Relaxed crystal structures

Cs2LiLaBr6 (Fm-3m), relaxed in HSE06:
{"group": "Fm-3m", "cell": {"a": 11.39}, "sites": [["Br", "24e", 0.2564, 0, 0], ["La", "4a", 0, 0, 0], ["Li", "4b", 0.5, 0.5, 0.5], ["Cs", "8c", 0.25, 0.25, 0.25]]}

Cs2NaYBr6 (Fm-3m), relaxed in HSE06:
{"group": "Fm-3m", "cell": {"a": 11.439}, "sites": [["Br", "24e", 0.2433, 0, 0], ["Y", "4a", 0, 0, 0], ["Na", "4b", 0.5, 0.5, 0.5], ["Cs", "8c", 0.25, 0.25, 0.25]]}

Cs2NaLuBr6 (Fm-3m), relaxed in HSE06:
{"group": "Fm-3m", "cell": {"a": 11.371}, "sites": [["Br", "24e", 0.2413, 0, 0], ["Lu", "4a", 0, 0, 0], ["Na", "4b", 0.5, 0.5, 0.5], ["Cs", "8c", 0.25, 0.25, 0.25]]}

Cs2KYCl6 (Fm-3m), relaxed in HSE06:
{"group": "Fm-3m", "cell": {"a": 11.276}, "sites": [["Cl", "24e", 0.2329, 0, 0], ["Y", "4a", 0, 0, 0], ["K", "4b", 0.5, 0.5, 0.5], ["Cs", "8c", 0.25, 0.25, 0.25]]}

Cs2NaAcCl6 (Fm-3m), relaxed in HSE06:
{"group": "Fm-3m", "cell": {"a": 11.252}, "sites": [["Cl", "24e", 0.2531, 0, 0], ["Ac", "4a", 0, 0, 0], ["Na", "4b", 0.5, 0.5, 0.5], ["Cs", "8c", 0.25, 0.25, 0.25]]}

Fr2NaAcCl6 (Fm-3m), relaxed in HSE06:
{"group": "Fm-3m", "cell": {"a": 11.31}, "sites": [["Cl", "24e", 0.2525, 0, 0], ["Ac", "4a", 0, 0, 0], ["Na", "4b", 0.5, 0.5, 0.5], ["Fr", "8c", 0.25, 0.25, 0.25]]}

Fr2KYCl6 (Fm-3m), relaxed in HSE06:
{"group": "Fm-3m", "cell": {"a": 11.323}, "sites": [["Cl", "24e", 0.2323, 0, 0], ["Y", "4a", 0, 0, 0], ["K", "4b", 0.5, 0.5, 0.5], ["Fr", "8c", 0.25, 0.25, 0.25]]}

Cs2BaCaCl6 (Fm-3m), relaxed in HSE06:
{"group": "Fm-3m", "cell": {"a": 11.423}, "sites": [["Cl", "24e", 0.238, 0, 0], ["Ca", "4a", 0, 0, 0], ["Ba", "4b", 0.5, 0.5, 0.5], ["Cs", "8c", 0.25, 0.25, 0.25]]}

Fr2NaAcCl6 (R-3), relaxed in HSE06:
{"group": "R-3", "cell": {"a": 8.034, "c": 19.377}, "sites": [["Ac", "3a", 0, 0, 0], ["Na", "3b", 0, 0, 0.5], ["Fr", "6c", 0, 0, 0.2514], ["Cl", "18f", 0.2094, 0.3348, 0.0842]]}

Fr2NaAcCl6 (P-3m1), relaxed in HSE06:
{"group": "P-3m1", "cell": {"a": 7.774, "c": 7.272}, "sites": [["Ac", "1a", 0, 0, 0], ["Na", "1b", 0, 0, 0.5], ["Fr", "2d", "1/3", "2/3", 0.6614], ["Cl", "6i", 0.1622, 0.8378, 0.2565]]}
